Relaxed crystal structures

Ag2CdSnSe2S2 (C2), relaxed in HSE06+D3:
{"group": "C2", "cell": {"a": 13.341, "b": 5.765, "c": 5.794, "beta": 115.41}, "sites": [["Ag", "4c", 0.2501, 0, 0.2827], ["Cd", "2a", 0, 0.5015, 0], ["Sn", "2b", 0, 0.0101, 0.5], ["Se", "4c", 0.128, 0.7637, 0.8673], ["S", "4c", 0.1167, 0.245, 0.374]]}

Cu2ZnIn2S5 (Cm), relaxed in HSE06+D3:
{"group": "Cm", "cell": {"a": 20.085, "b": 3.881, "c": 5.425, "beta": 105.67}, "sites": [["Cu", "2a", 0, 0, 0], ["Cu", "2a", 0.2002, 0, 0.203], ["Zn", "2a", 0.4063, 0, 0.4143], ["In", "2a", 0.5967, 0, 0.6034], ["In", "2a", 0.8022, 0, 0.8171], ["S", "2a", 0.1007, 0, 0.3317], ["S", "2a", 0.3011, 0, 0.5347], ["S", "2a", 0.4969, 0, 0.7731], ["S", "2a", 0.7001, 0, 0.9763], ["S", "2a", 0.9062, 0, 0.174]]}

CdGa4P4S (R3m), relaxed in HSE06+D3:
{"group": "R3m", "cell": {"a": 3.85, "c": 48}, "sites": [["Cd", "3a", 0, 0, 0], ["Ga", "3a", 0, 0, 0.1969], ["Ga", "3a", 0, 0, 0.4007], ["Ga", "3a", 0, 0, 0.5948], ["Ga", "3a", 0, 0, 0.7988], ["P", "3a", 0, 0, 0.0515], ["P", "3a", 0, 0, 0.246], ["P", "3a", 0, 0, 0.4497], ["P", "3a", 0, 0, 0.8478], ["S", "3a", 0, 0, 0.6423]]}

Ba2HfS4 (I4/mmm), relaxed in HSE06+D3:
{"group": "I4/mmm", "cell": {"a": 4.884, "c": 15.526}, "sites": [["Ba", "4e", 0, 0, 0.3579], ["Hf", "2a", 0, 0, 0], ["S", "4c", 0, 0.5, 0], ["S", "4e", 0, 0, 0.1635]]}

Ba2HfS4 (I4/mmm), relaxed in r2SCAN:
{"group": "I4/mmm", "cell": {"a": 4.947, "c": 15.801}, "sites": [["Ba", "4e", 0, 0, 0.3578], ["Hf", "2a", 0, 0, 0], ["S", "4c", 0, 0.5, 0], ["S", "4e", 0, 0, 0.1621]]}

LaCuOS (P4/nmm), relaxed in HSE06+D3:
{"group": "P4/nmm", "origin": 2, "cell": {"a": 3.931, "c": 8.328}, "sites": [["La", "2c", 0.25, 0.25, 0.3496], ["Cu", "2a", 0.75, 0.25, 0], ["O", "2b", 0.75, 0.25, 0.5], ["S", "2c", 0.25, 0.25, 0.8373]]}

ScSbS3 (Pnma), relaxed in HSE06+D3:
{"group": "Pnma", "cell": {"a": 9.17, "b": 3.706, "c": 12.792}, "sites": [["Sc", "4c", 0.1584, 0.25, 0.0382], ["Sb", "4c", 0.4655, 0.75, 0.1584], ["S", "4c", 0.3402, 0.75, 0.9811], ["S", "4c", 0.2975, 0.25, 0.2147], ["S", "4c", 1.0067, 0.75, 0.1161]]}

Cu2ZnIn2S5 (C222), relaxed in HSE06+D3:
{"group": "C222", "cell": {"a": 27.448, "b": 5.438, "c": 5.453}, "sites": [["Cu", "4e", 0.4019, 0, 0], ["Cu", "4f", 0.3005, 0, 0.5], ["Zn", "2a", 0, 0, 0], ["Zn", "2c", 0.5, 0, 0.5], ["In", "4f", 0.0983, 0, 0.5], ["In", "4e", 0.1994, 0, 0], ["S", "8l", 0.1488, 0.2741, 0.75], ["S", "8l", 0.0477, 0.2615, 0.2385], ["S", "4k", 0.25, 0.25, 0.2737]]}
